Relaxed structures from a DFT study of interstitial Cu at the antiphase boundary on (110) in GaP (F-43m); after sliding sideways from the ideal structure

They can include metastable forms, forms that only their symmetry keeps from distorting, and reference structures, such as a clean host or a free molecule. Many lattices were held, and may come from another functional. Learned potentials proposed many of the starting structures, and made any amorphous part.

A periodic cell with the fault and a point defect at one site (1 Cu, 108 Ga and 108 P atoms, charge +1), relaxed in r2SCAN:
217
Lattice="0 10.9329 0 -11.5961 0 0 0 0 34.8195" pbc="T T T"
Ga -9.626 2.942 0.91
Ga -5.801 2.938 0.943
Ga -1.976 2.941 0.91
P -7.721 4.32 0.938
P -3.88 4.32 0.938
P -0.002 4.332 0.912
Ga -9.664 8.405 0.949
Ga -5.801 8.398 0.947
Ga -1.938 8.405 0.95
P -7.732 9.77 0.927
P -3.87 9.77 0.927
P -0.003 9.768 0.926
Ga -0.004 0.148 2.868
Ga -7.689 0.17 2.86
Ga -3.917 0.168 2.86
P -9.645 1.564 2.912
P -5.802 1.589 2.904
P -1.961 1.56 2.913
Cu -0.016 2.945 2.865
Ga -7.727 5.676 2.865
Ga -3.873 5.676 2.865
Ga -0.001 5.732 2.863
P -5.8 7.047 2.905
P -9.651 7.053 2.906
P -1.948 7.052 2.906
P -7.72 4.332 4.793
P -3.879 4.332 4.793
P -0.001 4.33 4.814
P -7.731 9.785 4.798
P -3.869 9.784 4.799
P -0.002 9.779 4.809
Ga -9.622 2.957 4.896
Ga -5.8 2.956 4.857
Ga -1.978 2.956 4.897
Ga -9.661 8.425 4.852
Ga -5.8 8.418 4.852
Ga -1.938 8.424 4.852
Ga -7.723 0.085 6.818
Ga -3.874 0.085 6.818
Ga 0 0.084 6.822
P -9.663 1.496 6.782
P -5.799 1.51 6.77
P -1.934 1.496 6.783
Ga -7.727 5.555 6.82
Ga -3.87 5.555 6.82
P -9.656 6.979 6.769
P -5.799 6.976 6.771
P -1.941 6.98 6.769
Ga -0.001 5.583 6.866
P -9.659 2.591 8.7
P -5.798 2.593 8.696
P -1.936 2.591 8.7
Ga -7.728 4.011 8.664
Ga -3.868 4.011 8.664
Ga 0 3.994 8.674
P -9.661 8.061 8.696
P -5.798 8.059 8.697
P -1.934 8.062 8.696
Ga -7.727 9.476 8.665
Ga -3.868 9.476 8.665
Ga 0.001 9.474 8.668
Ga -9.661 1.139 10.626
Ga -5.797 1.141 10.621
Ga -1.932 1.139 10.626
Ga -9.66 6.607 10.621
Ga -5.797 6.607 10.621
Ga -1.933 6.608 10.621
P -7.729 5.248 10.668
P -3.864 5.249 10.668
P -11.595 5.25 10.667
P -11.595 10.716 10.669
P -7.729 10.715 10.668
P -3.865 10.715 10.668
P -9.661 2.526 12.55
P -5.796 2.526 12.548
P -1.93 2.526 12.55
P -9.661 7.992 12.548
P -5.796 7.991 12.549
P -1.931 7.992 12.548
Ga -11.594 3.891 12.594
Ga -7.728 3.89 12.594
Ga -3.864 3.89 12.593
Ga -11.594 9.356 12.594
Ga -7.728 9.356 12.593
Ga -3.864 9.356 12.593
Ga -9.661 1.157 14.497
Ga -5.795 1.157 14.496
Ga -1.93 1.157 14.497
P -11.593 5.26 14.509
P -7.728 5.26 14.509
P -3.863 5.26 14.508
Ga -9.66 6.623 14.496
Ga -5.795 6.624 14.496
Ga -1.93 6.623 14.496
P -11.593 10.726 14.509
P -7.728 10.726 14.508
P -3.863 10.726 14.508
P -9.66 2.525 16.432
P -5.795 2.525 16.431
P -1.93 2.525 16.431
Ga -11.593 3.891 16.434
Ga -7.728 3.891 16.434
Ga -3.863 3.891 16.434
P -9.66 7.992 16.431
P -5.795 7.992 16.432
P -1.93 7.992 16.431
Ga -11.593 9.357 16.434
Ga -7.728 9.357 16.434
Ga -3.863 9.357 16.434
Ga -9.66 1.158 18.373
Ga -5.795 1.157 18.373
Ga -1.93 1.158 18.373
P -11.593 5.261 18.353
P -7.728 5.26 18.354
P -3.862 5.26 18.354
Ga -9.66 6.624 18.373
Ga -5.795 6.624 18.373
Ga -1.93 6.624 18.373
P -11.593 10.727 18.354
P -7.728 10.727 18.354
P -3.862 10.727 18.354
P -9.661 2.527 20.314
P -5.796 2.526 20.314
P -1.93 2.527 20.314
Ga -11.594 3.891 20.274
Ga -7.728 3.891 20.274
Ga -3.863 3.891 20.274
P -9.661 7.993 20.314
P -5.796 7.993 20.314
P -1.931 7.993 20.314
Ga -11.594 9.358 20.274
Ga -7.728 9.357 20.274
Ga -3.863 9.357 20.274
Ga -9.662 1.142 22.246
Ga -5.796 1.141 22.247
Ga -1.931 1.141 22.246
P -11.594 5.251 22.194
P -7.729 5.25 22.194
P -3.864 5.25 22.194
Ga -9.662 6.608 22.246
Ga -5.797 6.608 22.247
Ga -1.931 6.608 22.246
P -11.594 10.717 22.194
P -7.729 10.717 22.194
P -3.864 10.717 22.194
P -9.663 2.595 24.165
P -5.798 2.596 24.165
P -1.932 2.595 24.165
Ga -7.73 4.011 24.202
Ga -3.865 4.011 24.202
Ga 0.001 4.011 24.201
P -9.663 8.062 24.165
P -5.798 8.062 24.165
P -1.932 8.062 24.165
Ga -7.73 9.478 24.202
Ga -3.865 9.478 24.202
Ga 0.001 9.478 24.202
Ga -7.731 0.092 26.044
Ga -3.866 0.092 26.044
Ga 0 0.092 26.044
Ga -7.731 5.559 26.044
Ga -3.865 5.558 26.044
Ga 0 5.559 26.043
P -9.663 1.508 26.088
P -5.798 1.508 26.088
P -1.933 1.508 26.088
P -9.664 6.975 26.088
P -5.798 6.975 26.088
P -1.933 6.975 26.088
Ga -9.664 2.962 27.998
Ga -5.799 2.963 27.999
Ga -1.934 2.962 27.998
Ga -9.665 8.429 27.998
Ga -5.799 8.428 27.999
Ga -1.934 8.429 27.998
P -7.732 4.32 28.058
P -3.866 4.32 28.058
P -0.001 4.32 28.056
P -7.732 9.786 28.058
P -3.867 9.786 28.058
P -0.001 9.786 28.059
P -9.665 1.576 29.938
P -5.8 1.577 29.939
P -1.935 1.576 29.938
P -9.665 7.044 29.94
P -5.8 7.043 29.94
P -1.935 7.044 29.94
Ga -7.732 0.212 29.972
Ga -3.869 0.212 29.972
Ga -0.002 0.212 29.973
Ga -7.732 5.678 29.973
Ga -3.867 5.678 29.973
Ga -0.002 5.68 29.968
Ga -9.661 2.943 31.872
Ga -5.8 2.942 31.875
Ga -1.94 2.943 31.872
P -7.732 4.308 31.901
P -3.869 4.308 31.901
P -0.002 4.302 31.893
Ga -9.663 8.413 31.874
Ga -5.8 8.409 31.876
Ga -1.938 8.413 31.874
P -7.731 9.776 31.9
P -3.87 9.776 31.9
P -0.002 9.774 31.901
Ga -7.727 0.206 33.818
Ga -3.874 0.206 33.818
Ga -0.002 0.204 33.819
P -9.666 1.568 33.817
P -5.801 1.579 33.826
P -1.935 1.568 33.817
Ga -7.729 5.674 33.816
Ga -3.872 5.674 33.816
Ga -0.003 5.712 33.768
P -9.658 7.048 33.827
P -5.801 7.044 33.825
P -1.944 7.048 33.827

A periodic cell with the fault and a point defect at one site (1 Cu, 108 Ga and 108 P atoms, charge +1), relaxed in r2SCAN:
217
Lattice="0 10.9329 0 -11.5961 0 0 0 0 34.8195" pbc="T T T"
Ga -9.663 2.948 0.935
Ga -5.797 2.949 0.942
Ga -1.932 2.948 0.934
P -7.731 4.312 0.931
P -3.864 4.312 0.931
P 0.001 4.312 0.927
Ga -9.662 8.416 0.94
Ga -5.797 8.416 0.937
Ga -1.933 8.416 0.94
P -7.729 9.779 0.929
P -3.865 9.779 0.929
P 0.001 9.778 0.936
Ga -7.727 0.212 2.843
Ga -3.869 0.213 2.843
Ga -7.729 5.685 2.841
Ga -3.867 5.685 2.841
Ga 0 5.687 2.835
Ga 0 0.214 2.851
P -9.661 1.575 2.881
P -5.798 1.581 2.893
P -1.934 1.576 2.881
P -9.662 7.048 2.89
P -5.798 7.048 2.885
P -1.933 7.048 2.89
Ga -9.656 2.973 4.791
Ga -5.799 2.965 4.819
Ga -1.941 2.972 4.791
P -7.728 4.329 4.768
P -3.869 4.328 4.769
P 0 4.32 4.755
Ga -9.656 8.43 4.817
Ga -5.798 8.421 4.817
Ga -1.94 8.43 4.818
P -7.725 9.786 4.77
P -3.871 9.786 4.77
P 0 9.78 4.781
P -9.643 1.516 6.704
P -1.955 1.515 6.705
Ga -0.001 5.581 6.734
P -9.661 6.983 6.747
P -1.937 6.983 6.747
Ga -7.72 0.088 6.775
Ga -3.878 0.088 6.775
Ga -0.001 0.109 6.765
P -5.799 1.519 6.751
Ga -7.736 5.559 6.773
Ga -3.862 5.559 6.774
P -5.799 6.971 6.751
P -9.632 2.59 8.644
P -1.967 2.59 8.645
Ga -0.001 4.093 8.61
Ga -7.728 9.477 8.62
Ga -3.871 9.477 8.62
Ga -0.001 9.48 8.647
P -5.799 2.585 8.69
Ga -7.69 4.057 8.658
Ga -3.909 4.057 8.658
P -9.664 8.065 8.675
P -5.799 8.055 8.676
P -1.934 8.065 8.675
Cu -0.001 1.555 9.289
Ga -5.799 1.148 10.619
Ga -9.67 6.622 10.608
Ga -5.799 6.622 10.613
Ga -1.929 6.622 10.609
Ga -9.575 1.107 10.701
Ga -2.023 1.107 10.702
P -7.735 5.262 10.675
P -3.864 5.262 10.675
P -0.001 5.252 10.661
P -7.697 10.673 10.66
P -3.902 10.672 10.66
P -0.001 10.655 10.718
P -9.655 2.532 12.574
P -5.799 2.523 12.551
P -1.943 2.532 12.574
Ga -7.722 3.901 12.602
Ga -3.877 3.901 12.602
Ga -0.001 3.891 12.587
P -9.66 7.983 12.558
P -5.799 7.98 12.56
P -1.939 7.983 12.558
Ga -7.726 9.347 12.612
Ga -3.873 9.347 12.613
Ga -0.001 9.322 12.689
Ga -9.655 1.159 14.524
Ga -5.799 1.16 14.508
Ga -1.943 1.159 14.525
P -7.729 5.256 14.523
P -3.869 5.255 14.523
P -0.001 5.251 14.51
Ga -9.663 6.615 14.511
Ga -5.799 6.621 14.514
Ga -1.935 6.615 14.511
P -7.729 10.724 14.518
P -3.869 10.724 14.519
P -0.001 10.739 14.546
P -5.799 2.521 16.443
Ga -0.001 3.889 16.447
P -9.664 7.987 16.441
P -5.799 7.989 16.444
P -1.934 7.987 16.441
Ga -7.731 9.354 16.449
P -9.663 2.525 16.451
P -1.934 2.525 16.451
Ga -7.729 3.888 16.453
Ga -3.868 3.888 16.453
Ga -3.866 9.354 16.45
Ga -0.001 9.352 16.464
Ga -9.664 1.154 18.394
Ga -5.799 1.153 18.389
Ga -1.934 1.154 18.394
P -7.731 5.258 18.366
P -3.867 5.258 18.367
P -0.001 5.258 18.363
Ga -9.664 6.621 18.389
Ga -5.799 6.622 18.391
Ga -1.934 6.621 18.389
P -7.732 10.723 18.365
P -3.866 10.723 18.365
P -0.001 10.724 18.374
P -9.664 2.524 20.327
P -5.799 2.522 20.324
P -1.933 2.524 20.327
Ga -7.731 3.888 20.29
Ga -3.867 3.888 20.291
Ga -0.001 3.889 20.289
P -9.664 7.989 20.325
P -5.799 7.99 20.326
P -1.934 7.989 20.326
Ga -7.732 9.354 20.29
Ga -3.866 9.354 20.29
Ga -0.001 9.353 20.296
P -7.731 5.247 22.205
P -3.866 5.247 22.205
P 0 5.248 22.204
P -7.731 10.714 22.204
P -3.866 10.714 22.205
P 0 10.714 22.208
Ga -9.664 1.139 22.264
Ga -5.798 1.138 22.263
Ga -1.933 1.139 22.264
Ga -9.663 6.605 22.263
Ga -5.798 6.605 22.263
Ga -1.934 6.604 22.263
P -9.663 2.594 24.175
P -5.798 2.594 24.174
P -1.933 2.594 24.175
Ga -7.731 4.01 24.217
Ga -3.866 4.01 24.217
Ga 0 4.01 24.217
P -9.663 8.06 24.174
P -5.798 8.06 24.174
P -1.933 8.06 24.174
Ga -7.731 9.476 24.216
Ga -3.865 9.476 24.216
Ga 0 9.476 24.219
Ga -7.731 0.092 26.058
Ga -3.865 0.092 26.058
Ga 0 0.092 26.06
P -9.663 1.507 26.097
P -5.798 1.507 26.097
P -1.932 1.507 26.097
Ga -7.73 5.558 26.058
Ga -3.865 5.558 26.058
Ga 0 5.559 26.058
P -9.663 6.974 26.097
P -5.798 6.974 26.097
P -1.933 6.974 26.097
Ga -9.663 2.963 28.011
Ga -5.797 2.962 28.011
Ga -1.931 2.963 28.011
Ga -9.663 8.429 28.012
Ga -5.797 8.429 28.011
Ga -1.932 8.429 28.012
P -7.73 4.32 28.067
P -3.864 4.32 28.067
P 0.001 4.321 28.067
P -7.73 9.786 28.067
P -3.864 9.786 28.067
P 0.001 9.787 28.069
P -9.662 1.578 29.945
P -5.797 1.579 29.947
P -1.931 1.578 29.945
P -9.662 7.045 29.947
P -5.797 7.045 29.946
P -1.931 7.045 29.947
Ga -11.595 0.214 29.986
Ga -7.729 0.214 29.983
Ga -3.864 0.214 29.983
Ga -11.595 5.681 29.983
Ga -7.729 5.68 29.984
Ga -3.864 5.681 29.984
Ga -9.662 2.948 31.882
Ga -5.796 2.948 31.885
Ga -1.93 2.948 31.882
P -11.594 4.312 31.905
P -7.73 4.311 31.906
P -3.863 4.311 31.906
Ga -9.662 8.414 31.884
Ga -5.796 8.414 31.883
Ga -1.931 8.414 31.885
P -11.594 9.777 31.908
P -7.729 9.778 31.905
P -3.864 9.778 31.905
Ga -11.595 0.214 33.826
Ga -7.729 0.215 33.821
Ga -3.865 0.215 33.822
P -9.662 1.579 33.824
P -5.797 1.581 33.829
P -1.931 1.58 33.824
Ga -11.595 5.682 33.821
Ga -7.729 5.681 33.823
Ga -3.864 5.681 33.823
P -9.662 7.047 33.828
P -5.797 7.046 33.826
P -1.932 7.047 33.828

A periodic cell with the fault and a point defect at one site (1 Cu, 108 Ga and 108 P atoms, charge +1), relaxed in r2SCAN:
217
Lattice="0 10.9329 0 -11.5961 0 0 0 0 34.8195" pbc="T T T"
P -7.732 4.307 0.947
P -3.867 4.307 0.947
P -0.001 4.307 0.946
P -7.732 9.773 0.947
P -3.867 9.774 0.946
P -0.001 9.773 0.946
Ga -9.665 2.943 0.969
Ga -5.799 2.944 0.967
Ga -1.934 2.943 0.967
Ga -9.665 8.41 0.967
Ga -5.799 8.41 0.967
Ga -1.934 8.41 0.967
Ga -7.732 0.21 2.868
Ga -3.867 0.21 2.868
Ga -0.001 0.21 2.868
P -9.665 1.574 2.907
P -5.799 1.575 2.906
P -1.934 1.574 2.906
Ga -7.732 5.677 2.868
Ga -3.867 5.677 2.868
Ga -0.001 5.676 2.867
P -9.665 7.041 2.906
P -5.799 7.041 2.906
P -1.934 7.041 2.906
Ga -9.665 2.96 4.841
Ga -5.799 2.96 4.84
Ga -1.934 2.96 4.84
P -7.732 4.317 4.786
P -3.866 4.317 4.786
P -0.001 4.317 4.785
Ga -9.665 8.426 4.84
Ga -5.799 8.426 4.84
Ga -1.934 8.426 4.84
P -7.732 9.783 4.786
P -3.866 9.783 4.786
P -0.001 9.784 4.786
Ga -7.732 0.09 6.794
Ga -3.867 0.09 6.794
Ga -0.001 0.09 6.794
P -9.665 1.505 6.757
P -5.8 1.505 6.756
P -1.934 1.505 6.756
Ga -7.732 5.556 6.794
Ga -3.867 5.556 6.794
Ga -0.001 5.556 6.793
P -9.665 6.972 6.756
P -5.799 6.972 6.756
P -1.934 6.972 6.756
Ga -7.733 4.009 8.636
Ga -3.867 4.009 8.636
Ga -0.002 4.009 8.635
Ga -7.733 9.476 8.636
Ga -3.867 9.476 8.636
Ga -0.002 9.476 8.637
P -9.665 2.593 8.679
P -5.8 2.594 8.678
P -1.935 2.593 8.678
P -9.665 8.06 8.678
P -5.8 8.06 8.679
P -1.935 8.06 8.678
Ga -9.666 1.139 10.591
Ga -5.801 1.139 10.59
Ga -1.935 1.139 10.59
P -7.733 5.249 10.648
P -3.868 5.249 10.648
P -0.003 5.25 10.645
Ga -9.666 6.606 10.59
Ga -5.801 6.606 10.591
Ga -1.935 6.607 10.59
P -7.733 10.715 10.648
P -3.868 10.715 10.648
P -0.003 10.715 10.649
P -9.667 2.526 12.53
P -5.801 2.526 12.527
P -1.936 2.526 12.527
P -9.666 7.992 12.529
P -5.802 7.991 12.53
P -1.936 7.992 12.528
Ga -7.734 3.89 12.563
Ga -3.869 3.891 12.562
Ga -0.004 3.89 12.557
Ga -7.733 9.356 12.563
Ga -3.869 9.356 12.563
Ga -0.003 9.356 12.564
Ga -9.666 1.156 14.465
Ga -5.801 1.16 14.463
Ga -1.937 1.157 14.462
P -7.735 5.258 14.491
P -3.87 5.26 14.488
P -0.004 5.262 14.479
Ga -9.665 6.624 14.464
Ga -5.803 6.624 14.467
Ga -1.94 6.624 14.463
P -7.732 10.729 14.487
P -3.87 10.729 14.487
P -0.004 10.727 14.49
P -9.668 2.526 16.418
P -5.8 2.525 16.413
P -1.939 2.524 16.411
Ga -7.729 3.892 16.408
Ga -3.869 3.893 16.404
Ga -0.007 3.887 16.385
P -9.664 7.997 16.408
P -5.802 7.993 16.413
P -1.944 7.996 16.407
Ga -7.732 9.362 16.402
Ga -3.874 9.364 16.403
Ga -0.008 9.353 16.401
Ga -9.693 1.105 18.308
Ga -5.803 1.165 18.348
Ga -1.954 1.156 18.341
P -11.593 5.3 18.285
P -7.724 5.266 18.333
P -3.866 5.257 18.336
Ga -9.643 6.642 18.346
Ga -5.791 6.63 18.348
Ga -1.951 6.64 18.344
P -7.732 10.726 18.34
P -3.879 10.721 18.339
P -0.031 10.707 18.344
Ga -0.081 3.936 20.15
Ga -7.707 3.907 20.25
Ga -7.714 9.347 20.248
P -9.646 2.519 20.277
P -5.797 2.52 20.305
P -1.951 2.519 20.296
Ga -3.878 3.897 20.255
P -9.656 7.999 20.299
P -5.79 7.98 20.307
P -1.94 7.985 20.308
Ga -0.004 9.344 20.266
Ga -3.867 9.364 20.265
Ga -1.914 1.149 22.249
Ga -5.765 1.154 22.249
Cu -10.451 3.383 22.243
P -7.749 5.238 22.197
P -3.898 5.226 22.2
P -0.035 5.321 22.172
Ga -9.654 6.646 22.245
P -11.594 10.692 22.196
P -7.664 10.677 22.189
P -3.843 10.715 22.195
Ga -9.606 1.013 22.265
Ga -5.814 6.611 22.253
Ga -2.027 6.637 22.262
P -9.578 2.545 24.215
P -5.774 2.583 24.179
P -1.93 2.584 24.184
Ga -7.681 4.018 24.233
Ga -3.858 4.01 24.228
P -9.661 8.068 24.177
P -5.796 8.053 24.177
P -1.942 8.061 24.184
Ga -7.72 9.476 24.228
Ga -3.872 9.487 24.218
Ga -0.006 9.471 24.222
Ga -0.039 4.042 24.307
Ga -7.737 0.084 26.077
Ga -3.88 0.084 26.074
Ga -0.029 0.071 26.076
P -9.69 1.481 26.146
P -5.808 1.506 26.107
P -1.947 1.502 26.11
Ga -3.861 5.549 26.076
Ga -11.574 5.605 26.12
Ga -7.715 5.559 26.079
P -9.639 6.987 26.103
P -5.785 6.975 26.106
P -1.934 6.975 26.108
Ga -9.668 2.962 28.049
Ga -5.801 2.956 28.033
Ga -1.941 2.956 28.035
Ga -9.659 8.429 28.041
Ga -5.794 8.421 28.036
Ga -1.936 8.423 28.041
P -7.733 4.316 28.079
P -3.869 4.316 28.081
P -0.006 4.317 28.086
P -7.726 9.782 28.083
P -3.865 9.783 28.08
P -0.002 9.777 28.084
Ga -7.729 0.208 30.009
Ga -3.867 0.209 30.006
Ga -0.002 0.208 30.008
P -9.665 1.571 29.968
P -5.799 1.574 29.961
P -1.934 1.573 29.961
Ga -7.732 5.674 30.007
Ga -3.869 5.673 30.009
Ga -0.004 5.678 30.013
P -9.665 7.039 29.962
P -5.8 7.038 29.962
P -1.937 7.038 29.965
Ga -9.664 2.942 31.915
Ga -5.799 2.942 31.911
Ga -1.935 2.942 31.911
P -7.732 4.306 31.922
P -3.867 4.305 31.923
P -0.001 4.305 31.923
Ga -9.665 8.409 31.911
Ga -5.8 8.408 31.91
Ga -1.936 8.409 31.912
P -7.732 9.772 31.922
P -3.868 9.773 31.921
P -0.002 9.771 31.922
Ga -7.732 0.209 33.849
Ga -3.868 0.209 33.848
Ga -0.002 0.209 33.848
P -9.665 1.574 33.847
P -5.8 1.575 33.845
P -1.934 1.574 33.844
Ga -7.732 5.676 33.848
Ga -3.867 5.676 33.848
Ga -0.002 5.676 33.848
P -9.665 7.041 33.844
P -5.799 7.041 33.844
P -1.934 7.041 33.845

A periodic cell with the fault and a point defect at one site (1 Cu, 108 Ga and 108 P atoms, charge +1), relaxed in r2SCAN:
217
Lattice="0 10.9329 0 -11.5961 0 0 0 0 34.8195" pbc="T T T"
Ga -9.662 2.947 0.942
Ga -5.797 2.946 0.942
Ga -1.932 2.946 0.941
P -7.729 4.31 0.93
P -3.864 4.31 0.93
P 0.001 4.31 0.93
Ga -9.662 8.413 0.943
Ga -5.797 8.412 0.942
Ga -1.932 8.412 0.942
P -7.73 9.776 0.931
P -3.865 9.776 0.93
P 0.001 9.775 0.931
Ga -7.729 0.213 2.845
Ga -3.865 0.213 2.845
Ga 0.001 0.213 2.845
Ga -7.729 5.68 2.845
Ga -3.865 5.68 2.845
Ga 0.001 5.681 2.844
P -9.662 1.577 2.889
P -5.797 1.578 2.89
P -1.932 1.577 2.889
P -9.662 7.044 2.891
P -5.797 7.045 2.89
P -1.932 7.044 2.891
Ga -9.662 2.965 4.812
Ga -5.797 2.962 4.817
Ga -1.933 2.965 4.812
P -7.729 4.321 4.771
P -3.866 4.322 4.77
P 0 4.322 4.769
Ga -9.661 8.43 4.817
Ga -5.798 8.43 4.816
Ga -1.934 8.43 4.817
P -7.73 9.788 4.771
P -3.865 9.788 4.771
P 0 9.787 4.772
P -9.66 1.514 6.739
P -5.798 1.511 6.743
P -1.936 1.513 6.739
P -9.662 6.976 6.743
P -5.798 6.978 6.741
P -1.934 6.976 6.743
Ga -7.729 0.093 6.775
Ga -3.868 0.093 6.775
Ga 0 0.11 6.765
Ga -7.728 5.561 6.774
Ga -3.868 5.56 6.774
Ga 0 5.564 6.771
Ga -7.723 4.02 8.622
Ga -3.874 4.02 8.622
Ga -0.001 4.022 8.617
Ga -7.727 9.482 8.619
Ga -3.87 9.482 8.62
Ga -0.001 9.455 8.573
P -9.664 2.61 8.656
P -5.799 2.595 8.669
P -1.934 2.61 8.656
P -9.656 8.058 8.67
P -5.799 8.06 8.668
P -1.942 8.058 8.67
Ga -9.621 1.15 10.543
Ga -1.975 1.15 10.542
Ga -5.799 1.149 10.581
P -7.73 5.254 10.641
P -3.868 5.253 10.641
P -0.001 5.259 10.631
Ga -9.661 6.614 10.588
Ga -5.799 6.62 10.588
Ga -1.937 6.614 10.588
P -7.72 10.706 10.646
P -3.878 10.707 10.646
P -0.001 10.708 10.625
P -9.641 2.543 12.528
P -5.799 2.516 12.535
P -1.956 2.543 12.528
P -9.651 7.986 12.534
P -5.8 7.991 12.536
P -1.948 7.986 12.534
Cu -11.594 1.151 12.578
Ga -7.685 3.936 12.579
Ga -3.912 3.935 12.579
Ga -0.001 3.956 12.572
Ga -0.002 9.306 12.577
Ga -7.726 9.362 12.574
Ga -3.873 9.363 12.574
Ga -9.624 1.163 14.53
Ga -5.8 1.167 14.496
Ga -1.974 1.163 14.53
P -7.731 5.267 14.513
P -3.868 5.267 14.513
P -0.002 5.27 14.514
Ga -9.663 6.632 14.49
Ga -5.8 6.639 14.493
Ga -1.937 6.632 14.49
P -7.72 10.717 14.502
P -3.878 10.718 14.502
P -0.001 10.705 14.531
P -9.665 2.536 16.442
P -5.8 2.525 16.434
P -1.934 2.536 16.442
Ga -7.726 3.898 16.441
Ga -3.873 3.898 16.441
Ga -0.001 3.9 16.441
P -9.656 7.988 16.433
P -5.8 7.993 16.435
P -1.943 7.988 16.433
Ga -7.728 9.363 16.443
Ga -3.871 9.363 16.443
Ga -0.002 9.324 16.493
Ga -9.66 1.16 18.387
Ga -5.799 1.161 18.384
Ga -1.939 1.161 18.387
P -7.729 5.26 18.36
P -3.869 5.26 18.36
P -0.001 5.263 18.359
Ga -9.661 6.623 18.386
Ga -5.799 6.627 18.384
Ga -1.937 6.623 18.386
P -7.731 10.728 18.359
P -3.868 10.728 18.359
P -0.001 10.734 18.367
P -9.663 2.527 20.321
P -5.798 2.525 20.321
P -1.933 2.527 20.321
Ga -7.73 3.891 20.287
Ga -3.867 3.891 20.287
Ga 0 3.892 20.286
P -9.663 7.993 20.319
P -5.798 7.993 20.32
P -1.933 7.993 20.319
Ga -7.731 9.358 20.286
Ga -3.866 9.358 20.286
Ga 0 9.356 20.293
P -7.73 5.25 22.201
P -3.865 5.25 22.201
P 0.001 5.25 22.201
P -7.73 10.716 22.201
P -3.864 10.715 22.201
P 0.001 10.718 22.204
Ga -9.662 1.141 22.261
Ga -5.797 1.14 22.261
Ga -1.933 1.141 22.261
Ga -9.662 6.607 22.26
Ga -5.797 6.607 22.26
Ga -1.933 6.607 22.26
P -9.662 2.595 24.171
P -5.797 2.594 24.171
P -1.932 2.595 24.171
Ga -11.595 4.011 24.215
Ga -7.729 4.011 24.215
Ga -3.865 4.011 24.215
P -9.662 8.061 24.171
P -5.797 8.061 24.171
P -1.931 8.061 24.171
Ga -11.595 9.477 24.217
Ga -7.73 9.477 24.215
Ga -3.864 9.477 24.215
Ga -11.595 0.093 26.059
Ga -7.73 0.092 26.058
Ga -3.864 0.092 26.058
P -9.662 1.508 26.094
P -5.797 1.507 26.094
P -1.931 1.508 26.094
Ga -11.595 5.559 26.057
Ga -7.729 5.558 26.057
Ga -3.864 5.558 26.057
P -9.662 6.974 26.094
P -5.797 6.973 26.094
P -1.931 6.974 26.094
Ga -9.663 2.962 28.012
Ga -5.797 2.961 28.012
Ga -1.931 2.962 28.012
Ga -9.663 8.428 28.013
Ga -5.797 8.428 28.012
Ga -1.931 8.428 28.012
P -11.595 4.32 28.065
P -7.729 4.319 28.065
P -3.864 4.319 28.065
P -11.595 9.786 28.066
P -7.73 9.785 28.065
P -3.864 9.785 28.065
P -9.662 1.577 29.945
P -5.797 1.576 29.945
P -1.932 1.577 29.945
P -9.662 7.043 29.945
P -5.797 7.043 29.945
P -1.931 7.043 29.945
Ga -11.595 0.213 29.985
Ga -7.729 0.212 29.985
Ga -3.864 0.212 29.985
Ga -11.595 5.679 29.985
Ga -7.73 5.678 29.984
Ga -3.864 5.678 29.984
Ga -9.662 2.945 31.886
Ga -5.797 2.945 31.886
Ga -1.931 2.945 31.886
P -11.595 4.309 31.905
P -7.73 4.309 31.905
P -3.864 4.309 31.905
Ga -9.663 8.412 31.886
Ga -5.797 8.412 31.885
Ga -1.931 8.412 31.886
P -11.595 9.775 31.905
P -7.73 9.775 31.905
P -3.864 9.775 31.905
Ga -11.595 0.212 33.825
Ga -7.729 0.212 33.824
Ga -3.864 0.212 33.824
P -9.662 1.577 33.827
P -5.797 1.577 33.827
P -1.932 1.577 33.827
Ga -11.595 5.678 33.824
Ga -7.73 5.678 33.824
Ga -3.864 5.678 33.824
P -9.662 7.044 33.827
P -5.797 7.044 33.827
P -1.931 7.044 33.827
